Relaxed structures from a DFT study of Ga on Al's site at the threading edge (a-type) dislocation in AlN (P63mc)

They can include metastable forms and reference structures, such as a clean host or a free molecule. Learned potentials proposed many of the starting structures, and made any amorphous part.

The defect in the dipole's cell (Al339GaN340), relaxed in r2SCAN:
680
Lattice="26.4386 0 -0.0002 1.6211 26.9622 -0.0001 0 0 9.9566" pbc="T T T"
Al 22.189 16.183 0.004
Al 23.453 19.028 0.021
Al 20.936 19.051 0.019
Al 20.373 21.896 0.012
Al 23.945 21.867 0.006
N 8.981 9.061 1.822
N 18.919 0.208 1.898
N 22.188 0.181 1.897
N 15.623 0.345 1.899
N 25.481 0.264 1.897
N 2.368 0.422 1.897
N 12.299 0.539 1.9
N 5.696 0.587 1.898
N 8.997 0.649 1.9
N 20.569 2.833 1.894
N 23.809 2.846 1.894
N 0.642 2.941 1.896
N 17.323 2.905 1.896
N 3.959 3.103 1.898
N 14.033 3.061 1.899
N 7.324 3.302 1.901
N 10.68 3.279 1.901
N 19.006 5.522 1.892
N 22.189 5.487 1.89
N 25.381 5.532 1.892
N 15.802 5.636 1.897
N 2.168 5.655 1.897
N 12.527 5.843 1.905
N 5.464 5.871 1.906
N 8.983 6.245 1.931
N 20.658 8.188 1.883
N 23.725 8.19 1.883
N 17.612 8.284 1.883
N 26.779 8.288 1.883
N 3.334 8.478 1.88
N 14.624 8.465 1.881
N 11.751 8.738 1.858
N 6.205 8.764 1.856
N 22.191 10.882 1.874
N 25.176 10.949 1.875
N 19.208 10.952 1.875
N 1.68 11.143 1.877
N 16.27 11.142 1.878
N 4.584 11.388 1.872
N 13.367 11.376 1.873
N 7.483 11.628 1.858
N 10.477 11.622 1.858
N 20.715 13.603 1.864
N 23.665 13.597 1.864
N 17.807 13.818 1.875
N 26.577 13.808 1.874
N 3.049 14.045 1.876
N 14.898 14.045 1.877
N 5.981 14.248 1.871
N 11.972 14.246 1.872
N 8.978 14.317 1.869
N 22.19 16.223 1.858
N 19.333 16.474 1.867
N 25.049 16.453 1.865
N 1.508 16.706 1.877
N 16.434 16.719 1.878
N 4.457 16.893 1.877
N 13.489 16.899 1.878
N 7.463 16.99 1.877
N 10.489 16.992 1.877
N 20.906 19.136 1.872
N 23.48 19.119 1.872
N 18.075 19.375 1.874
N 26.297 19.351 1.873
N 2.834 19.523 1.88
N 15.103 19.543 1.881
N 5.888 19.635 1.882
N 12.057 19.646 1.882
N 8.975 19.678 1.882
N 23.933 21.836 1.903
N 20.396 21.859 1.903
N 27.318 22.048 1.897
N 17.033 22.089 1.898
N 4.152 22.21 1.892
N 13.782 22.246 1.893
N 7.374 22.305 1.89
N 10.575 22.319 1.891
N 22.169 24.474 1.902
N 25.495 24.543 1.901
N 18.844 24.59 1.902
N 2.398 24.717 1.896
N 15.516 24.79 1.898
N 5.705 24.874 1.895
N 12.234 24.928 1.896
N 8.977 24.956 1.895
Al 22.192 20.663 2.379
Al 25.718 21.083 2.449
Al 18.933 2.015 2.474
Al 22.189 1.986 2.474
Al 15.652 2.15 2.474
Al 25.46 2.064 2.474
Al 2.33 2.216 2.475
Al 12.327 2.348 2.475
Al 5.669 2.393 2.475
Al 8.998 2.466 2.475
Al 20.589 4.631 2.476
Al 23.793 4.642 2.476
Al 0.58 4.734 2.477
Al 17.38 4.703 2.477
Al 3.855 4.893 2.48
Al 14.129 4.857 2.479
Al 7.223 5.098 2.497
Al 10.788 5.072 2.502
Al 19.104 7.318 2.48
Al 22.191 7.282 2.479
Al 25.284 7.326 2.48
Al 1.91 7.447 2.482
Al 16.049 7.43 2.482
Al 4.902 7.636 2.484
Al 13.061 7.614 2.484
Al 7.718 7.941 2.493
Al 10.229 7.919 2.49
Al 20.68 9.978 2.478
Al 23.702 9.978 2.478
Al 17.683 10.079 2.479
Al 26.705 10.082 2.479
Al 3.216 10.277 2.478
Al 14.738 10.266 2.478
Al 6.114 10.538 2.474
Al 11.839 10.519 2.474
Al 8.978 10.761 2.472
Al 19.207 12.734 2.476
Al 22.189 12.658 2.475
Al 25.175 12.73 2.476
Al 1.664 12.939 2.476
Al 16.284 12.941 2.476
Al 4.576 13.176 2.475
Al 13.374 13.168 2.475
Al 7.495 13.38 2.477
Al 10.459 13.375 2.477
Al 20.697 15.364 2.474
Al 23.678 15.357 2.474
Al 17.812 15.611 2.475
Al 26.57 15.598 2.474
Al 3.038 15.838 2.476
Al 14.907 15.841 2.476
Al 5.984 16.023 2.477
Al 11.966 16.022 2.477
Al 8.976 16.088 2.477
Al 22.188 17.958 2.461
Al 24.961 18.234 2.471
Al 19.418 18.26 2.471
Al 1.401 18.5 2.475
Al 16.536 18.516 2.475
Al 4.392 18.679 2.475
Al 13.551 18.685 2.476
Al 7.442 18.772 2.475
Al 10.508 18.774 2.475
Al 18.627 21.114 2.45
Al 2.571 21.295 2.467
Al 15.354 21.319 2.468
Al 5.79 21.418 2.471
Al 12.155 21.43 2.472
Al 8.977 21.463 2.472
Al 23.844 23.637 2.463
Al 20.487 23.658 2.463
Al 27.209 23.833 2.469
Al 17.133 23.879 2.47
Al 4.087 23.996 2.472
Al 13.843 24.037 2.472
Al 7.357 24.095 2.473
Al 10.597 24.11 2.473
Al 22.17 26.294 2.47
Al 18.87 26.401 2.471
Al 25.469 26.35 2.471
Al 2.358 26.51 2.473
Al 15.547 26.593 2.472
Al 5.683 26.669 2.473
Al 12.249 26.731 2.473
Al 8.977 26.757 2.473
N 7.688 7.847 4.344
N 10.261 7.831 4.344
N 8.977 10.731 4.33
N 20.684 15.334 4.346
N 23.69 15.327 4.345
N 22.186 17.897 4.323
N 19.416 18.224 4.35
N 24.964 18.196 4.348
N 18.932 2.035 4.385
N 22.19 2.007 4.384
N 25.462 2.089 4.384
N 2.331 2.245 4.386
N 15.649 2.174 4.387
N 5.673 2.421 4.391
N 12.321 2.375 4.391
N 8.997 2.49 4.391
N 20.591 4.643 4.38
N 17.384 4.716 4.382
N 23.793 4.657 4.38
N 0.577 4.752 4.381
N 3.85 4.914 4.386
N 14.132 4.875 4.387
N 7.235 5.128 4.394
N 10.767 5.107 4.394
N 19.109 7.315 4.372
N 22.192 7.283 4.372
N 25.279 7.326 4.371
N 1.895 7.438 4.37
N 16.063 7.42 4.37
N 4.87 7.611 4.364
N 13.092 7.588 4.365
N 20.678 9.968 4.366
N 23.705 9.969 4.366
N 17.676 10.062 4.367
N 26.711 10.067 4.366
N 14.733 10.244 4.367
N 3.221 10.256 4.366
N 6.118 10.509 4.355
N 11.835 10.489 4.356
N 22.189 12.642 4.359
N 19.193 12.713 4.361
N 25.188 12.71 4.36
N 1.679 12.917 4.365
N 16.269 12.918 4.366
N 13.36 13.145 4.364
N 4.589 13.155 4.363
N 7.502 13.36 4.353
N 10.451 13.354 4.354
N 17.8 15.587 4.363
N 26.582 15.574 4.362
N 3.048 15.819 4.366
N 14.898 15.821 4.367
N 5.991 16.01 4.364
N 11.958 16.008 4.364
N 8.976 16.077 4.363
N 1.394 18.484 4.368
N 16.542 18.499 4.369
N 4.389 18.673 4.372
N 13.554 18.677 4.372
N 7.442 18.77 4.372
N 10.508 18.771 4.372
N 22.188 20.72 4.415
N 18.638 21.121 4.394
N 25.703 21.091 4.394
N 2.561 21.307 4.386
N 15.364 21.327 4.386
N 5.786 21.429 4.381
N 12.16 21.439 4.381
N 8.977 21.474 4.379
N 20.485 23.687 4.389
N 23.843 23.664 4.389
N 17.132 23.903 4.387
N 27.209 23.86 4.386
N 4.087 24.021 4.385
N 7.358 24.116 4.383
N 10.598 24.129 4.383
N 13.842 24.058 4.385
N 22.169 26.316 4.389
N 18.865 26.426 4.388
N 25.471 26.376 4.387
N 2.361 26.541 4.386
N 15.542 26.619 4.388
N 5.686 26.698 4.387
N 8.979 26.782 4.387
N 12.246 26.755 4.387
Al 12.539 5.849 4.94
Al 5.449 5.879 4.939
Al 8.978 6.302 4.862
Al 8.979 9.002 4.942
Al 22.189 16.188 4.948
Al 18.916 0.232 4.962
Al 22.189 0.206 4.962
Al 25.485 0.293 4.962
Al 15.618 0.372 4.962
Al 2.371 0.452 4.962
Al 5.698 0.613 4.961
Al 12.295 0.564 4.96
Al 8.996 0.67 4.96
Al 17.323 2.925 4.961
Al 20.569 2.852 4.962
Al 23.81 2.867 4.962
Al 0.642 2.966 4.961
Al 3.958 3.13 4.959
Al 14.032 3.084 4.959
Al 7.323 3.327 4.953
Al 10.678 3.306 4.953
Al 19.01 5.531 4.961
Al 22.19 5.498 4.962
Al 25.377 5.543 4.96
Al 15.812 5.644 4.957
Al 2.158 5.667 4.956
Al 20.659 8.186 4.965
Al 23.725 8.188 4.965
Al 17.615 8.275 4.965
Al 26.776 8.282 4.965
Al 14.631 8.447 4.965
Al 3.328 8.463 4.965
Al 6.209 8.727 4.956
Al 11.747 8.702 4.956
Al 19.2 10.937 4.967
Al 22.191 10.87 4.967
Al 25.184 10.935 4.966
Al 1.69 11.124 4.965
Al 16.26 11.122 4.965
Al 4.596 11.365 4.963
Al 13.355 11.352 4.963
Al 7.493 11.599 4.961
Al 10.465 11.592 4.961
Al 20.706 13.582 4.967
Al 23.674 13.576 4.967
Al 17.793 13.795 4.964
Al 26.591 13.785 4.964
Al 3.064 14.023 4.965
Al 14.883 14.022 4.965
Al 5.993 14.229 4.965
Al 11.959 14.225 4.965
Al 8.978 14.301 4.964
Al 19.329 16.444 4.965
Al 25.052 16.423 4.966
Al 1.513 16.686 4.966
Al 16.429 16.697 4.966
Al 4.463 16.879 4.968
Al 13.483 16.882 4.968
Al 7.465 16.981 4.967
Al 10.486 16.982 4.967
Al 23.45 19.028 4.974
Al 20.939 19.051 4.972
Al 18.105 19.349 4.975
Al 26.266 19.326 4.974
Al 2.819 19.515 4.971
Al 15.117 19.532 4.971
Al 5.884 19.634 4.969
Al 12.062 19.643 4.969
Al 8.975 19.679 4.968
Al 20.373 21.897 4.993
Al 23.945 21.868 4.986
Al 17.036 22.107 4.969
Al 27.313 22.069 4.968
Al 4.148 22.227 4.966
Al 7.374 22.319 4.965
Al 10.577 22.331 4.965
Al 13.785 22.259 4.966
Al 22.168 24.499 4.964
Al 18.837 24.617 4.964
Al 25.499 24.571 4.964
Al 2.399 24.746 4.964
Al 15.513 24.814 4.964
Al 5.707 24.898 4.964
Al 12.232 24.947 4.963
Al 8.978 24.976 4.963
N 11.751 8.738 6.836
N 6.205 8.764 6.834
N 8.981 9.061 6.8
N 4.584 11.388 6.85
N 7.483 11.628 6.836
N 10.477 11.622 6.837
N 20.712 13.594 6.844
N 23.669 13.588 6.843
N 5.981 14.248 6.849
N 11.972 14.246 6.85
N 8.978 14.317 6.848
N 22.189 16.163 6.8
N 19.338 16.477 6.849
N 25.043 16.457 6.847
N 20.892 19.178 6.828
N 23.494 19.16 6.828
N 18.919 0.209 6.876
N 22.188 0.182 6.876
N 15.622 0.345 6.877
N 25.482 0.265 6.876
N 2.368 0.422 6.875
N 12.299 0.539 6.878
N 5.697 0.587 6.877
N 8.997 0.649 6.878
N 20.569 2.833 6.872
N 23.809 2.846 6.872
N 0.642 2.941 6.874
N 17.323 2.905 6.874
N 3.959 3.103 6.876
N 14.033 3.061 6.877
N 7.324 3.302 6.879
N 10.68 3.279 6.879
N 19.006 5.521 6.87
N 22.189 5.487 6.869
N 25.381 5.531 6.87
N 15.801 5.635 6.875
N 2.168 5.655 6.875
N 12.527 5.843 6.883
N 5.464 5.871 6.884
N 8.983 6.245 6.91
N 20.658 8.188 6.861
N 23.726 8.188 6.861
N 17.612 8.283 6.862
N 26.779 8.287 6.861
N 3.335 8.478 6.858
N 14.624 8.465 6.859
N 19.207 10.949 6.853
N 22.191 10.879 6.852
N 25.178 10.946 6.853
N 1.68 11.143 6.856
N 16.27 11.142 6.857
N 13.367 11.376 6.851
N 17.808 13.819 6.854
N 26.577 13.809 6.853
N 3.049 14.045 6.854
N 14.898 14.045 6.855
N 1.507 16.706 6.855
N 16.435 16.719 6.856
N 4.457 16.893 6.855
N 13.489 16.899 6.856
N 7.463 16.99 6.855
N 10.489 16.992 6.855
N 18.073 19.376 6.855
N 26.299 19.353 6.853
N 2.834 19.523 6.859
N 15.103 19.543 6.86
N 5.889 19.635 6.86
N 12.057 19.646 6.861
N 8.975 19.678 6.861
N 23.937 21.845 6.882
N 20.392 21.868 6.882
N 27.318 22.049 6.875
N 17.032 22.09 6.876
N 4.152 22.21 6.87
N 13.782 22.246 6.871
N 7.374 22.305 6.869
N 10.575 22.319 6.869
N 22.168 24.477 6.88
N 25.496 24.545 6.879
N 18.843 24.593 6.88
N 2.398 24.717 6.875
N 15.516 24.791 6.876
N 5.705 24.874 6.873
N 12.234 24.928 6.874
N 8.977 24.956 6.874
Ga 22.187 17.925 7.443
Al 24.953 18.243 7.445
Al 19.426 18.269 7.446
Al 22.194 20.663 7.353
Al 18.628 21.117 7.428
Al 25.717 21.085 7.427
Al 2.571 21.295 7.445
Al 15.354 21.319 7.446
Al 5.79 21.418 7.449
Al 23.844 23.642 7.442
Al 20.486 23.663 7.442
Al 27.21 23.834 7.447
Al 17.133 23.88 7.448
Al 4.087 23.996 7.45
Al 22.17 26.295 7.449
Al 18.869 26.402 7.45
Al 25.47 26.352 7.45
Al 18.933 2.016 7.452
Al 22.189 1.987 7.452
Al 25.461 2.064 7.453
Al 2.33 2.216 7.454
Al 15.652 2.15 7.453
Al 12.327 2.349 7.454
Al 5.669 2.393 7.454
Al 8.998 2.466 7.453
Al 20.589 4.631 7.454
Al 23.793 4.642 7.455
Al 0.581 4.734 7.456
Al 17.38 4.703 7.455
Al 3.855 4.893 7.458
Al 14.129 4.857 7.458
Al 7.223 5.098 7.475
Al 10.788 5.072 7.48
Al 19.104 7.317 7.458
Al 22.191 7.281 7.457
Al 25.284 7.326 7.458
Al 1.91 7.446 7.461
Al 16.049 7.43 7.46
Al 4.902 7.637 7.462
Al 13.061 7.614 7.462
Al 7.718 7.941 7.471
Al 10.229 7.919 7.468
Al 20.68 9.976 7.457
Al 23.703 9.977 7.456
Al 17.682 10.077 7.458
Al 26.706 10.081 7.458
Al 3.216 10.277 7.456
Al 14.738 10.266 7.456
Al 6.114 10.538 7.452
Al 11.839 10.519 7.452
Al 8.978 10.761 7.45
Al 19.204 12.73 7.455
Al 22.189 12.654 7.453
Al 25.178 12.726 7.455
Al 1.664 12.94 7.454
Al 16.284 12.942 7.454
Al 4.576 13.176 7.454
Al 13.374 13.168 7.453
Al 7.495 13.38 7.455
Al 10.459 13.375 7.455
Al 23.683 15.345 7.455
Al 20.693 15.352 7.454
Al 17.813 15.614 7.452
Al 26.569 15.6 7.452
Al 3.037 15.838 7.454
Al 14.908 15.841 7.454
Al 5.984 16.023 7.456
Al 11.966 16.022 7.456
Al 8.976 16.088 7.456
Al 1.401 18.5 7.454
Al 16.536 18.516 7.454
Al 4.392 18.679 7.454
Al 13.551 18.686 7.454
Al 7.442 18.772 7.454
Al 10.508 18.774 7.454
Al 12.155 21.43 7.45
Al 8.977 21.463 7.451
Al 13.843 24.038 7.45
Al 7.357 24.095 7.451
Al 10.597 24.11 7.451
Al 2.358 26.51 7.451
Al 15.547 26.593 7.451
Al 5.683 26.669 7.451
Al 12.249 26.731 7.451
Al 8.977 26.757 7.451
N 22.192 7.283 9.35
N 25.279 7.326 9.35
N 1.895 7.438 9.348
N 16.063 7.42 9.349
N 4.87 7.611 9.342
N 13.092 7.588 9.343
N 7.688 7.847 9.322
N 10.261 7.831 9.322
N 20.678 9.968 9.344
N 23.705 9.969 9.344
N 17.677 10.062 9.345
N 26.711 10.067 9.345
N 14.733 10.244 9.345
N 3.221 10.256 9.344
N 6.118 10.509 9.333
N 11.835 10.489 9.335
N 8.977 10.731 9.308
N 22.189 12.641 9.337
N 19.193 12.713 9.34
N 25.188 12.71 9.339
N 1.679 12.918 9.344
N 16.27 12.919 9.344
N 13.361 13.145 9.342
N 4.589 13.155 9.341
N 7.502 13.36 9.332
N 10.451 13.354 9.332
N 20.69 15.336 9.329
N 23.684 15.329 9.328
N 17.802 15.588 9.34
N 26.58 15.575 9.339
N 3.047 15.819 9.345
N 14.898 15.821 9.346
N 5.991 16.01 9.342
N 11.958 16.008 9.343
N 8.976 16.077 9.341
N 19.422 18.231 9.325
N 24.957 18.203 9.323
N 1.393 18.484 9.347
N 16.543 18.498 9.348
N 7.442 18.77 9.35
N 10.508 18.771 9.35
N 18.932 2.035 9.364
N 22.19 2.007 9.363
N 25.462 2.089 9.362
N 2.331 2.245 9.364
N 15.649 2.174 9.365
N 5.673 2.421 9.369
N 12.321 2.375 9.369
N 8.997 2.49 9.37
N 20.591 4.643 9.358
N 17.384 4.716 9.36
N 23.793 4.657 9.358
N 0.577 4.752 9.36
N 3.85 4.914 9.365
N 14.132 4.875 9.365
N 7.235 5.128 9.372
N 10.767 5.107 9.372
N 19.109 7.315 9.35
N 22.186 17.892 9.356
N 4.389 18.672 9.35
N 13.554 18.677 9.351
N 22.189 20.713 9.401
N 18.638 21.122 9.372
N 25.704 21.093 9.373
N 2.561 21.307 9.364
N 15.364 21.327 9.364
N 5.786 21.429 9.359
N 12.16 21.439 9.359
N 8.977 21.474 9.358
N 20.485 23.688 9.368
N 23.843 23.664 9.368
N 17.131 23.903 9.366
N 27.209 23.86 9.365
N 4.087 24.021 9.363
N 7.358 24.116 9.362
N 10.598 24.129 9.362
N 13.842 24.058 9.363
N 22.169 26.316 9.367
N 18.865 26.426 9.367
N 25.471 26.377 9.366
N 2.361 26.541 9.364
N 15.542 26.619 9.366
N 5.686 26.698 9.365
N 8.979 26.782 9.365
N 12.246 26.755 9.366
Al 8.978 6.302 9.84
Al 18.916 0.233 9.94
Al 22.189 0.206 9.94
Al 25.485 0.293 9.94
Al 15.618 0.372 9.94
Al 2.371 0.452 9.941
Al 5.698 0.613 9.939
Al 12.295 0.564 9.939
Al 8.996 0.67 9.938
Al 17.323 2.925 9.94
Al 20.569 2.852 9.94
Al 23.81 2.867 9.94
Al 0.642 2.966 9.939
Al 3.958 3.13 9.937
Al 14.032 3.084 9.937
Al 7.323 3.327 9.931
Al 10.678 3.306 9.931
Al 19.01 5.531 9.939
Al 22.19 5.498 9.94
Al 25.377 5.543 9.939
Al 15.812 5.644 9.935
Al 2.158 5.667 9.934
Al 12.539 5.849 9.918
Al 5.449 5.879 9.917
Al 20.659 8.186 9.943
Al 23.725 8.188 9.943
Al 17.615 8.275 9.944
Al 26.776 8.282 9.943
Al 14.631 8.448 9.943
Al 3.328 8.463 9.943
Al 6.209 8.727 9.934
Al 11.747 8.702 9.934
Al 8.979 9.002 9.92
Al 19.201 10.937 9.945
Al 22.191 10.87 9.945
Al 25.184 10.935 9.945
Al 1.69 11.124 9.943
Al 16.26 11.122 9.943
Al 4.596 11.365 9.942
Al 13.355 11.352 9.942
Al 7.493 11.599 9.94
Al 10.465 11.592 9.94
Al 20.707 13.581 9.945
Al 23.673 13.576 9.945
Al 17.793 13.796 9.943
Al 26.591 13.787 9.943
Al 3.064 14.023 9.943
Al 14.883 14.022 9.943
Al 5.993 14.229 9.943
Al 11.959 14.225 9.944
Al 8.978 14.301 9.942
Al 19.331 16.447 9.94
Al 25.05 16.427 9.94
Al 1.512 16.686 9.945
Al 16.43 16.697 9.945
Al 4.463 16.878 9.946
Al 13.484 16.882 9.946
Al 7.465 16.981 9.945
Al 10.486 16.982 9.945
Al 18.106 19.35 9.95
Al 26.265 19.327 9.949
Al 2.819 19.515 9.949
Al 15.117 19.532 9.949
Al 5.884 19.634 9.947
Al 12.062 19.643 9.947
Al 8.975 19.679 9.946
Al 17.036 22.107 9.947
Al 27.313 22.07 9.947
Al 4.148 22.227 9.945
Al 7.374 22.319 9.944
Al 10.577 22.331 9.943
Al 13.785 22.259 9.944
Al 22.168 24.499 9.942
Al 18.837 24.617 9.943
Al 25.499 24.571 9.942
Al 2.399 24.746 9.943
Al 15.513 24.814 9.942
Al 5.707 24.898 9.942
Al 12.232 24.947 9.941
Al 8.978 24.976 9.941
